Relaxed structures: monolayer GeS on Pd(110)

The learned potential PET-MAD placed the sheet on the contact. DFT then relaxed the sheet and the contact's outer planes.

The sheet on a slab of the contact (Ge12Pd54S12), relaxed in r2SCAN+rVV10:
78
Lattice="0 9.2134 0 -10.5975 -4.6067 0 0 0 25.8553" pbc="T T F"
Pd -7.065 -1.536 7.03
Pd -2.355 -0.512 7.03
Pd -5.888 1.024 7.03
Pd -1.177 2.047 7.03
Pd -9.42 2.559 7.03
Pd -4.71 3.583 7.03
Pd 0 4.607 7.03
Pd -8.242 5.119 7.03
Pd -3.533 6.142 7.03
Pd -9.42 -2.047 8.286
Pd -4.71 -1.024 8.286
Pd 0 0 8.286
Pd -8.242 0.512 8.286
Pd -3.533 1.536 8.286
Pd -7.065 3.071 8.286
Pd -2.355 4.095 8.286
Pd -5.888 5.63 8.286
Pd -1.177 6.654 8.286
Pd -7.065 -1.536 9.707
Pd -2.355 -0.512 9.707
Pd -5.888 1.024 9.707
Pd -1.177 2.047 9.707
Pd -9.42 2.559 9.707
Pd -4.71 3.583 9.707
Pd 0 4.607 9.707
Pd -8.242 5.119 9.707
Pd -3.533 6.142 9.707
Pd -9.42 -2.047 11.081
Pd -4.71 -1.024 11.081
Pd 0 0 11.081
Pd -8.242 0.512 11.081
Pd -3.533 1.536 11.081
Pd -7.065 3.071 11.081
Pd -2.355 4.095 11.081
Pd -5.888 5.63 11.081
Pd -1.177 6.654 11.081
Pd -5.889 1.044 12.445
Pd -9.431 2.503 12.396
Pd -8.212 5.138 12.359
Pd -3.541 6.15 12.432
Pd -7.017 -1.509 12.477
Pd -2.36 -0.498 12.518
Pd -1.201 1.997 12.501
Pd -4.736 3.575 12.471
Pd -0.025 4.602 12.462
Pd -9.426 -2.038 13.784
Pd -2.383 4.098 13.81
Pd -10.379 4.592 13.881
Pd -5.878 5.613 13.886
Pd -4.685 -1.163 13.988
Pd -8.244 0.507 13.973
Pd -3.571 1.553 14.019
Pd -7.272 3.19 14.013
Pd -1.209 6.673 13.965
Ge -5.85 1.24 14.84
Ge -8.142 5.449 14.841
Ge -9.524 2.405 14.871
Ge -1.801 0.291 15.061
S -6.486 -0.834 15.505
Ge -0.915 4.85 15.494
S -2.882 7.515 15.498
S -3.261 3.109 15.748
S -9.746 -1.039 15.805
Ge -5.06 4.519 15.806
S -6.515 2.795 16.465
S -9.829 3.09 16.972
S -8.103 -3.432 17.214
S -1.309 0.93 17.36
S -1.331 5.053 17.739
Ge -6.476 -1.64 17.829
S -4.759 5.643 17.786
Ge -10.034 -2.209 17.859
Ge -2.816 7.004 17.883
Ge -3.068 2.255 18.179
S -4.584 0.494 18.309
S -8.135 0.331 18.601
Ge -10.062 1.72 18.78
Ge -6.403 1.896 18.837

The sheet on a slab of the contact (Ge12Pd63S12), relaxed in r2SCAN+rVV10:
87
Lattice="0 9.2134 0 -10.5975 -4.6067 0 0 0 27.1536" pbc="T T F"
Pd -9.42 -2.047 7.025
Pd -4.71 -1.024 7.025
Pd 0 0 7.025
Pd -8.242 0.512 7.025
Pd -3.533 1.536 7.025
Pd -7.065 3.071 7.025
Pd -2.355 4.095 7.025
Pd -5.888 5.63 7.025
Pd -1.177 6.654 7.025
Pd -7.065 -1.536 8.273
Pd -2.355 -0.512 8.273
Pd -5.888 1.024 8.273
Pd -1.177 2.047 8.273
Pd -9.42 2.559 8.273
Pd -4.71 3.583 8.273
Pd 0 4.607 8.273
Pd -8.242 5.119 8.273
Pd -3.533 6.142 8.273
Pd -9.42 -2.047 9.698
Pd -4.71 -1.024 9.698
Pd 0 0 9.698
Pd -8.242 0.512 9.698
Pd -3.533 1.536 9.698
Pd -7.065 3.071 9.698
Pd -2.355 4.095 9.698
Pd -5.888 5.63 9.698
Pd -1.177 6.654 9.698
Pd -7.065 -1.536 11.065
Pd -2.355 -0.512 11.065
Pd -5.888 1.024 11.065
Pd -1.177 2.047 11.065
Pd -9.42 2.559 11.065
Pd -4.71 3.583 11.065
Pd 0 4.607 11.065
Pd -8.242 5.119 11.065
Pd -3.533 6.142 11.065
Pd -9.42 -2.047 12.443
Pd -4.71 -1.024 12.443
Pd 0 0 12.443
Pd -8.242 0.512 12.443
Pd -3.533 1.536 12.443
Pd -7.065 3.071 12.443
Pd -2.355 4.095 12.443
Pd -5.888 5.63 12.443
Pd -1.177 6.654 12.443
Pd -1.14 2.048 13.73
Pd -9.43 2.571 13.682
Pd -2.35 -0.589 13.768
Pd -8.281 5.216 13.835
Pd -7.087 -1.499 13.857
Pd -10.582 0.04 13.861
Pd -5.899 1.037 13.861
Pd -4.689 3.508 13.895
Pd -3.537 6.069 13.864
Pd -7.184 3.161 15.202
Pd -5.869 5.591 15.222
Pd -4.827 -1.163 15.268
Pd -0.019 0.037 15.289
Pd -3.36 1.43 15.286
Pd -9.488 -1.94 15.398
Pd -2.317 3.985 15.364
Pd -1.252 6.602 15.364
Pd -8.132 0.491 15.506
Ge -9.488 2.412 15.989
S -2.695 -0.803 16.104
Ge -1.126 2.019 16.183
Ge -5.407 2.021 16.277
Ge -8.041 5.566 16.309
S -6.182 -0.12 16.873
S -9.621 -0.446 17.286
Ge -4.711 5.382 17.267
Ge -0.841 5.551 17.453
S -9.45 3.978 17.598
S -2.732 4.229 17.713
S -5.939 3.535 18.092
S -7.787 -2.811 18.731
Ge -2.674 -0.799 18.682
S -0.854 1.669 18.659
S -4.436 6.799 19.099
Ge -6.333 -0.946 19.185
Ge -9.62 -1.526 19.416
S -0.745 6.41 19.546
S -4.079 1.085 19.703
S -7.825 1.507 19.92
Ge -2.517 2.814 19.87
Ge -9.434 3.19 19.964
Ge -5.863 2.701 20.327
